Relaxed structures: amorphous Sn36In32Zn24W8 oxide

A learned potential made each cell by melting and quenching, and DFT then relaxed it at 0 K.

A cell of the glass, with its volume free (In12O62Sn13W3Zn9), relaxed in r2SCAN+rVV10:
99
Lattice="10.86 0 0 0 10.86 0 0 0 10.86" pbc="T T T"
Sn 8.615 0.216 0.25
O 5.1 3.327 0.208
O 8.226 4.445 0.335
O 0.135 4.854 0.406
O 4.247 0.884 0.523
W 1.747 5.638 0.711
O 3.671 6.518 0.823
O 6.554 6.695 0.751
Zn 2.148 0.325 1.132
In 10.323 8.44 1.116
O 6.885 0.653 1.154
Zn 9.725 3.432 1.333
Sn 5.33 10.243 1.328
O 9.713 1.545 1.417
O 3.359 9.461 1.71
O 8.953 9.818 1.822
Sn 7.796 5.635 1.923
O 0.968 7.11 1.899
O 2.442 2.039 1.968
Sn 4.474 2.391 2.059
O 0.739 10 2.086
O 2.14 4.781 2.189
Zn 4.954 7.052 2.27
O 8.925 7.261 2.451
O 5.858 8.883 2.732
O 6.394 3.121 2.786
O 9.302 4.642 2.843
Sn 1.984 8.608 3.001
O 5.034 0.607 3.069
Zn 7.034 1.381 3.133
Zn 7.805 8.818 3.119
In 10.154 0.371 3.213
O 6.249 5.848 3.209
In 1.782 3.194 3.601
O 3.981 3.619 3.606
O 3.52 7.434 3.592
In 10.437 6.288 3.653
O 8.164 0.22 4.014
O 0.018 2.126 4.212
O 0.35 8.189 4.189
In 4.594 9.709 4.337
Sn 5.717 4.378 4.434
O 2.458 9.849 4.522
O 0.911 4.924 4.592
O 7.388 8.455 4.978
O 2.509 1.79 5.092
O 10.575 10.598 5.345
Zn 3.367 6.7 5.369
O 9.635 6.303 5.699
O 5.819 3.02 5.874
O 4.173 5.062 5.879
Sn 1.029 9.156 5.891
In 7.771 10.379 5.903
Sn 0.715 1.422 6.021
O 6.8 5.61 6.001
O 4.212 8.432 6.03
O 5.578 10.487 6.066
In 3.715 2.926 6.205
Sn 10.843 4.822 6.341
O 1.717 7.26 6.268
Sn 7.949 7.162 6.387
O 9.348 3.485 6.631
O 1.296 3.298 6.884
O 7.961 1.183 7.101
O 8.785 8.947 7.068
O 1.841 10.783 7.056
In 5.731 4.681 7.532
W 4.741 9.439 7.508
O 10.491 1.281 7.853
O 6.22 8.548 7.969
O 0.391 8.878 8.031
W 8.708 2.496 8.061
O 4.175 3.32 8.192
O 0.367 5.513 8.198
In 1.666 7.166 8.293
O 4.54 0.115 8.453
O 7.289 3.603 8.506
O 8.161 6.78 8.496
O 3.449 8.424 8.451
Sn 0.943 0.031 8.897
Sn 9.388 8.62 8.926
In 1.115 3.57 9.011
O 5.408 6.07 9.107
O 9.908 3.475 9.255
O 1.906 1.756 9.517
In 4.022 1.831 9.578
Zn 9.431 5.41 9.746
O 8.115 1.601 9.767
Sn 6.591 7.586 9.821
O 10.182 10.244 10.045
O 7.834 9.232 10.072
O 2.547 4.628 10.183
O 1.622 7.196 10.32
O 2.042 10.131 10.335
O 9.83 7.286 10.351
Zn 6.994 3.074 10.566
Zn 4.566 5.14 10.558
In 3.25 8.472 10.638
O 5.263 8.955 10.619

A cell of the glass, with its volume free (In12O64Sn14W3Zn9), relaxed in r2SCAN+rVV10:
102
Lattice="10.9909 0 0 0 10.9909 0 0 0 10.9909" pbc="T T T"
O 8.477 7.989 0.085
O 7.82 2.871 0.291
O 5.441 4.349 0.347
O 2.685 8.697 0.301
O 5.488 0.629 0.586
O 5.667 8.166 0.728
O 10.989 6.722 0.937
Zn 0.827 8.526 1.005
In 3.656 3.827 1.114
O 8.348 10.492 1.14
Zn 7.321 1.273 1.227
Zn 7.045 4.724 1.196
O 10.832 1.26 1.271
O 8.917 5.252 1.445
O 2.869 5.652 1.607
In 3.845 7.654 1.818
O 2.98 2.149 2.02
In 7.033 9.017 2.053
In 4.464 0.753 2.41
Zn 1.142 2.203 2.454
O 0.401 3.995 2.516
Sn 9.838 0.134 2.609
O 10.825 9.323 2.564
Sn 1.143 5.889 2.651
O 1.94 7.773 2.745
In 9.277 3.689 2.802
O 8.522 1.681 2.921
O 3.557 10.021 2.999
O 7.088 4.392 3.117
O 5.622 2.289 3.166
O 8.098 7.673 3.159
O 5.334 7.786 3.326
O 6.237 10.571 3.341
O 10.437 6.371 3.625
O 0.521 0.735 3.743
O 4.262 4.495 3.877
In 1.677 9.668 3.878
Sn 9.751 8.262 4.137
O 8.961 10.163 4.196
W 5.84 3.717 4.303
Zn 6.905 6.888 4.453
Sn 4.985 9.396 4.529
Zn 7.612 0.538 4.669
O 9.274 4.115 4.792
O 1.616 5.683 4.834
O 1.478 2.828 5.149
O 0.51 8.495 5.195
O 3.265 8.664 5.265
O 6.414 5.275 5.393
O 6.945 2.412 5.485
Sn 10.461 5.541 5.511
W 0.653 1.349 5.725
In 2.963 4.279 5.672
O 6.403 8.513 5.699
O 1.75 10.87 5.688
O 4.579 10.98 5.715
O 9.825 1.387 5.755
O 9.125 7.137 5.803
O 4.625 3.03 5.858
Sn 2.074 7.4 6.147
In 8.738 3.042 6.521
O 7.099 0.149 6.671
Sn 5.482 1.454 6.806
O 3.623 6.131 6.827
Zn 5.819 6.083 7.007
O 0.49 6.577 7.044
Zn 3.142 10.299 6.987
O 10.404 4.248 7.083
Sn 7.183 9.289 7.411
O 0.925 1.444 7.51
Zn 10.032 7.814 7.503
O 2.23 4.03 7.732
O 2.105 8.733 7.745
O 3.663 1.129 7.853
O 6.813 7.381 8.036
O 9.101 9.335 8.042
O 5.418 4.565 8.198
O 8.175 3.201 8.451
In 0.414 5.157 8.664
Sn 2.286 2.282 8.818
Sn 3.645 5.186 8.813
O 4.366 9.605 8.83
O 5.928 1.593 8.86
O 10.03 6.859 9.285
O 2.054 6.281 9.428
Sn 2.977 8.178 9.436
O 6.946 9.597 9.519
In 6.499 3.554 9.645
O 4.545 6.883 9.609
O 9.572 0.636 9.691
Sn 4.659 0.318 9.783
O 0.632 2.534 9.897
In 9.489 2.661 9.987
O 3.353 3.549 10.011
Sn 6.476 7.515 10.016
Sn 8.958 9.799 10.111
O 2.687 0.726 10.207
O 10.128 4.64 10.264
O 7.512 5.793 10.364
In 0.599 0.458 10.508
O 10.951 9.482 10.526
W 9.459 6.285 10.959

A cell of the glass, with its volume free (In12O62Sn13W3Zn9), relaxed in r2SCAN+rVV10:
99
Lattice="10.7951 0 0 0 10.7951 0 0 0 10.7951" pbc="T T T"
O 0.933 0.836 0.076
O 7.318 7.068 0.084
O 3.65 0.294 0.204
In 8.45 1.83 0.293
Sn 1.174 7.598 0.32
In 8.232 8.883 0.342
O 2.047 5.53 0.436
O 10.185 3.076 0.739
O 10.131 5.733 0.841
O 3.241 8 0.79
O 7.141 3.833 1.232
Sn 5.318 0.598 1.311
O 4.725 5.746 1.347
O 2.12 2.567 1.35
In 6.757 5.932 1.699
O 9.823 0.669 1.769
In 3.48 4.11 1.761
W 0.732 1.382 1.933
O 7.223 1.033 2.072
O 4.861 2.39 2.314
Zn 4.244 7.557 2.316
O 0.791 7.688 2.253
Sn 9.927 4.39 2.357
O 8.417 8.914 2.395
O 4.736 10.191 2.815
O 1.72 0.199 2.861
O 8.439 5.827 2.921
Sn 6.708 2.901 2.982
O 0.386 2.721 3.168
O 5.949 7.323 3.159
In 9.66 7.505 3.221
O 8.694 3.143 3.394
In 8.537 10.731 3.362
O 2.965 5.117 3.593
O 0.077 5.469 3.762
O 3.135 8.097 3.868
Sn 1.564 6.841 3.987
O 6.173 4.549 4.126
Sn 3.218 10.151 4.119
O 0.121 8.152 4.718
O 9.847 0.465 4.817
O 6.775 1.889 4.767
Zn 7.907 5.365 4.77
O 7.249 9.855 4.812
Zn 4.464 5.547 4.873
Sn 6.288 8.077 4.912
In 9.805 2.509 5.114
Zn 2.192 4.005 5.139
O 4.07 0.978 5.31
O 8.109 7.288 5.392
O 4.825 9.334 5.637
O 1.952 10.221 5.632
Sn 5.936 0.304 5.653
Zn 5.775 3.276 5.675
Zn 0.063 9.842 5.739
O 2.034 5.967 5.792
O 0.925 2.874 5.909
O 4.011 3.926 6.018
O 8.809 4.25 5.973
O 5.297 6.783 6.13
O 10.55 6.535 6.893
In 2.96 0.41 7.132
Sn 8.919 7.659 7.233
Zn 4.253 8.151 7.208
O 9.172 2.271 7.333
O 6.65 0.803 7.389
O 6.537 3.696 7.388
O 2.256 8.127 7.375
W 1.473 6.559 7.525
O 10.02 9.284 7.469
W 8.327 3.917 7.828
In 0.419 2.558 7.852
O 8.073 5.916 8.003
O 1.101 0.63 8.147
In 4.218 3.914 8.102
O 2.677 5.356 8.214
O 7.278 8.607 8.232
O 3.517 1.973 8.348
O 4.46 10.066 8.34
O 10.124 4.354 8.551
In 6.432 6.804 9.028
Sn 6.566 10.596 9.04
O 4.44 7.532 9.138
O 0.702 6.605 9.316
In 0.014 10.113 9.332
O 5.399 5.063 9.376
O 1.447 3.273 9.471
O 7.95 3.26 9.525
O 1.831 9.096 9.821
O 8.491 10.728 9.963
Sn 3.812 9.229 10.112
Sn 2.664 1.889 10.229
Sn 0.336 4.709 10.274
Zn 3.8 5.981 10.327
O 6.25 1.424 10.406
Zn 6.014 3.462 10.408
O 4.035 3.341 10.575
O 10.22 8.63 10.68
O 5.905 9.643 10.794

A cell of the glass, with its volume free (In12O64Sn14W3Zn9), relaxed in r2SCAN+rVV10:
102
Lattice="10.8258 0 0 0 10.8258 0 0 0 10.8258" pbc="T T T"
O 2.876 0.957 0.263
O 7.783 1.139 0.323
O 8.754 9.193 0.476
O 5.183 2.403 0.586
O 7.779 5.357 0.761
Sn 6.288 4.069 0.937
O 10.8 5.309 0.922
Zn 7.83 7.43 0.991
O 0.792 7.863 1.067
O 2.83 3.755 1.166
O 9.487 3.075 1.377
In 0.688 3.358 1.402
O 3.46 8.641 1.618
In 5.282 9.679 1.603
O 9.96 0.277 1.891
Sn 3.504 1.903 1.866
Sn 10.035 9.009 2.013
Sn 8.426 1.551 2.245
O 5.339 5.245 2.234
O 7.098 3.032 2.439
In 9.154 5.068 2.458
O 9.074 7.273 2.525
O 6.387 8.195 2.491
O 2.424 6.378 2.563
O 4.243 0.248 2.809
O 1.62 1.995 2.796
W 2.2 8.143 2.784
O 1.021 9.62 2.805
O 6.922 0.217 2.946
In 3.564 4.792 3.123
O 0.11 4.513 3.447
Zn 0.209 0.577 3.466
O 4.511 2.788 3.467
Zn 6.188 6.5 3.523
O 9.508 2.07 3.993
O 7.627 5.186 3.986
In 7.443 9.218 3.991
O 9.464 9.513 4.023
Zn 6.349 3.734 4.124
O 0.831 7.426 4.221
Sn 5.42 0.973 4.32
O 3.148 8.886 4.259
Zn 1.084 2.771 4.554
O 2.415 4.35 4.842
O 4.521 6.184 4.796
Sn 0.649 5.561 5.089
O 6.748 2.158 5.209
O 0.989 0.762 5.275
O 7.062 7.545 5.288
O 5.976 10.044 5.359
In 10.165 8.31 5.546
Sn 2.496 10.235 5.615
O 3.782 0.991 5.659
Sn 8.781 2.476 5.817
Zn 8.036 5.867 5.803
O 0.104 3.686 6.01
O 9.872 6.365 6.023
In 5.131 7.933 6.031
O 8.706 0.482 6.062
O 4.829 3.604 6.333
Sn 3.571 5.17 6.386
O 1.906 6.268 6.647
O 0.904 9.335 6.566
O 8.015 4.09 6.658
O 3.502 9 6.923
In 10.509 0.184 7.069
In 7.228 10.205 7.147
Sn 3.891 2.149 7.448
O 9.08 9.094 7.373
O 4.82 6.297 7.463
Zn 6.446 3.931 7.73
Zn 1.898 7.943 7.736
O 9.865 2.142 7.797
O 1.955 1.464 7.926
In 0.719 3.495 8.033
O 5.971 8.676 7.982
O 4.916 0.509 8.14
O 2.836 3.927 8.116
O 7.086 5.866 8.414
O 7.603 0.708 8.687
O 5.248 2.876 8.839
Sn 4.286 9.572 8.87
O 10.737 5.053 9.106
O 0.579 7.807 9.111
O 2.347 9.789 9.198
W 5.584 6.697 9.27
O 10.426 10.793 9.308
In 9.486 8.814 9.387
O 4.009 7.657 9.458
In 8.711 5.133 9.574
Sn 9.155 1.719 9.744
O 7.806 3.288 9.652
Sn 1.507 0.64 9.771
Sn 6.083 1.31 9.887
Zn 3.372 4.282 10.088
O 0.369 2.331 10.194
O 2.209 5.849 10.215
O 5.14 5.2 10.259
O 9.426 6.93 10.281
O 6.505 7.661 10.425
W 0.606 6.513 10.498
O 5.339 10.335 10.5

A cell of the glass, with its volume free (In12O62Sn13W3Zn9), relaxed in r2SCAN+rVV10:
99
Lattice="10.8477 0 0 0 10.8477 0 0 0 10.8477" pbc="T T T"
O 7.34 2.633 0.004
O 6.872 9.545 0.436
O 3.085 1.131 0.562
O 4.863 3.484 0.64
Zn 10.291 7.607 0.638
O 1.244 8.381 0.594
In 5.306 5.549 0.747
O 0.509 5.8 0.686
Sn 2.029 10.233 0.827
O 7.27 6.441 0.85
In 7.507 0.687 1.039
O 4.299 7.304 1.179
Sn 5.086 9.27 1.239
Sn 2.294 6.801 1.353
O 5.496 0.492 1.695
In 0.892 3.929 1.739
Sn 4.221 2.063 1.883
O 8.82 4.392 2.115
O 2.771 5.044 2.164
O 3.44 9.664 2.296
W 7.998 5.938 2.444
O 9.426 7.198 2.371
O 10.75 2.293 2.563
O 1.071 10.467 2.698
O 6.111 5.337 2.759
O 2.483 2.52 2.855
O 6.129 8.321 2.945
O 8.116 1.119 2.957
O 1.654 7.542 3.179
In 9.1 2.85 3.612
O 5.079 2.479 3.675
O 0.347 4.821 3.84
Sn 1.096 1.314 3.871
Sn 2.334 9.289 3.944
Zn 2.393 4.269 3.976
In 10.748 6.863 4.055
Zn 6.731 1.246 4.23
O 8.067 6.041 4.284
O 5.419 10.465 4.509
In 5.61 4.497 4.565
O 7.321 3.278 4.671
W 5.797 8.686 4.66
O 2.66 0.311 4.774
O 3.9 8.234 4.772
Zn 4.256 1.213 4.891
O 10.586 0.53 5.202
O 7.491 9.034 5.309
O 1.573 2.824 5.383
O 3.676 4.71 5.359
O 9.876 7.934 5.618
O 9.71 2.972 5.699
Zn 3.194 6.661 5.787
O 5.864 7.121 5.763
O 1.519 9.145 5.752
O 1.229 6.425 5.909
Zn 8.143 7.045 5.961
O 7.381 0.883 6.108
In 0.244 4.541 6.121
In 9.031 10.251 6.097
Sn 7.971 3.59 6.536
O 5.007 1.888 6.553
Zn 0.375 1.629 6.728
O 6.205 4.648 6.662
In 3.184 3.175 6.925
O 9.133 5.224 6.907
Zn 2.62 10.308 6.958
Sn 0.526 8.013 7.101
O 4.747 10.08 7.152
W 5.989 0.475 7.476
O 2.213 1.251 7.563
O 3.766 6.565 7.638
O 10.112 9.489 7.724
O 1.431 4.091 7.825
Sn 5.735 6.267 7.797
O 7.571 7.145 7.874
O 7.375 10.212 8.052
O 2.068 8.832 8.222
O 10.147 1.594 8.284
O 7.447 2.74 8.257
O 0.218 6.591 8.558
O 3.868 3.172 8.896
In 9.031 6.066 8.925
O 5.558 1.057 9.138
O 5.449 7.76 9.246
Sn 3.45 7.89 9.243
Zn 10.31 10.624 9.231
O 5.993 5.088 9.521
In 7.351 8.693 9.474
In 2.272 1.809 9.596
Sn 8.99 2.448 9.641
Sn 5.738 3.079 9.636
Sn 1.09 5.056 9.574
O 9.79 4.305 9.695
O 9.094 7.809 10.072
O 1.049 0.175 10.17
O 2.744 6.222 10.179
O 9.069 0.626 10.527
O 3.689 9.456 10.531
O 1.371 3.377 10.624
